Relaxed structures from a DFT study of Li on Al's site in NiAl (Pm-3m)

They can include metastable forms and reference structures, such as a clean host or a free molecule. Learned potentials proposed many of the starting structures, and made any amorphous part.

A periodic cell (Al63LiNi64), relaxed in PBEsol:
128
Lattice="11.4477 0 0 0 11.4477 0 0 0 11.4477" pbc="T T T"
Ni 5.723 0.004 0.002
Ni 8.589 0.004 0.002
Ni 5.723 2.859 0.002
Ni 8.589 2.859 0.002
Ni 0.005 5.722 0.003
Ni 2.86 5.722 0.002
Ni 5.726 5.725 0
Ni 8.587 5.725 0
Ni 0.005 8.588 0.003
Ni 2.86 8.588 0.002
Ni 5.726 8.585 0
Ni 8.587 8.585 0
Li 1.432 1.431 1.43
Al 4.252 1.431 1.43
Al 7.156 1.431 1.43
Al 10.06 1.431 1.43
Al 1.432 4.251 1.43
Al 4.292 4.29 1.43
Al 7.156 4.291 1.43
Al 10.021 4.291 1.43
Al 1.433 7.155 1.43
Al 4.292 7.155 1.43
Al 7.156 7.155 1.43
Al 10.02 7.155 1.43
Al 4.292 10.019 1.43
Al 7.156 10.019 1.43
Al 10.021 10.019 1.43
Al 1.433 10.059 1.43
Ni 5.723 0.004 2.857
Ni 8.589 0.004 2.857
Ni 2.882 2.88 2.879
Ni 5.723 2.859 2.857
Ni 8.589 2.858 2.857
Ni 11.431 2.88 2.879
Ni 0.005 5.722 2.857
Ni 2.86 5.722 2.857
Ni 5.726 5.724 2.86
Ni 8.587 5.725 2.86
Ni 0.005 8.588 2.857
Ni 2.86 8.588 2.857
Ni 5.726 8.585 2.86
Ni 8.587 8.585 2.86
Ni 2.882 11.43 2.879
Ni 11.431 11.429 2.879
Al 1.433 1.431 4.25
Al 4.292 1.431 4.29
Al 7.156 1.431 4.29
Al 10.021 1.431 4.289
Al 1.432 4.29 4.289
Al 4.294 4.293 4.292
Al 7.156 4.291 4.29
Al 10.018 4.293 4.292
Al 1.432 7.155 4.29
Al 4.293 7.155 4.29
Al 7.156 7.155 4.293
Al 10.02 7.155 4.29
Al 1.433 10.019 4.289
Al 4.295 10.017 4.292
Al 7.156 10.018 4.29
Al 10.018 10.017 4.292
Ni 0.005 0.004 5.721
Ni 2.86 0.004 5.721
Ni 5.726 0.001 5.723
Ni 8.587 0.001 5.723
Ni 0.005 2.858 5.721
Ni 2.86 2.859 5.721
Ni 5.726 2.862 5.723
Ni 8.587 2.862 5.723
Ni 0.002 5.725 5.723
Ni 2.863 5.724 5.723
Ni 5.724 5.722 5.721
Ni 8.589 5.723 5.721
Ni 0.002 8.585 5.723
Ni 2.863 8.585 5.723
Ni 5.724 8.587 5.721
Ni 8.589 8.587 5.721
Al 1.432 1.431 7.154
Al 4.293 1.431 7.154
Al 7.156 1.431 7.154
Al 10.02 1.431 7.154
Al 1.432 4.291 7.154
Al 4.293 4.292 7.154
Al 7.156 4.295 7.153
Al 10.02 4.292 7.154
Al 1.432 7.155 7.154
Al 4.296 7.155 7.154
Al 7.156 7.155 7.153
Al 10.017 7.155 7.154
Al 1.432 10.019 7.154
Al 4.293 10.018 7.154
Al 7.156 10.015 7.154
Al 10.02 10.018 7.154
Ni 0.005 0.004 8.587
Ni 2.86 0.004 8.587
Ni 5.726 0.001 8.584
Ni 8.587 0.001 8.584
Ni 0.005 2.859 8.587
Ni 2.86 2.859 8.587
Ni 5.726 2.862 8.584
Ni 8.587 2.862 8.584
Ni 0.002 5.725 8.584
Ni 2.863 5.725 8.584
Ni 5.724 5.723 8.586
Ni 8.589 5.723 8.586
Ni 0.002 8.585 8.584
Ni 2.863 8.585 8.584
Ni 5.724 8.587 8.586
Ni 8.589 8.587 8.586
Al 4.292 1.431 10.018
Al 7.156 1.431 10.017
Al 10.02 1.431 10.018
Al 1.432 4.291 10.018
Al 4.295 4.293 10.015
Al 7.156 4.292 10.017
Al 10.018 4.293 10.015
Al 1.432 7.155 10.017
Al 4.293 7.155 10.017
Al 7.156 7.155 10.014
Al 10.02 7.155 10.017
Al 1.432 10.019 10.018
Al 4.295 10.017 10.015
Al 7.156 10.018 10.017
Al 10.018 10.017 10.015
Al 1.432 1.431 10.057
Ni 2.882 2.88 11.428
Ni 11.431 2.88 11.428
Ni 2.882 11.43 11.428
Ni 11.431 11.429 11.428
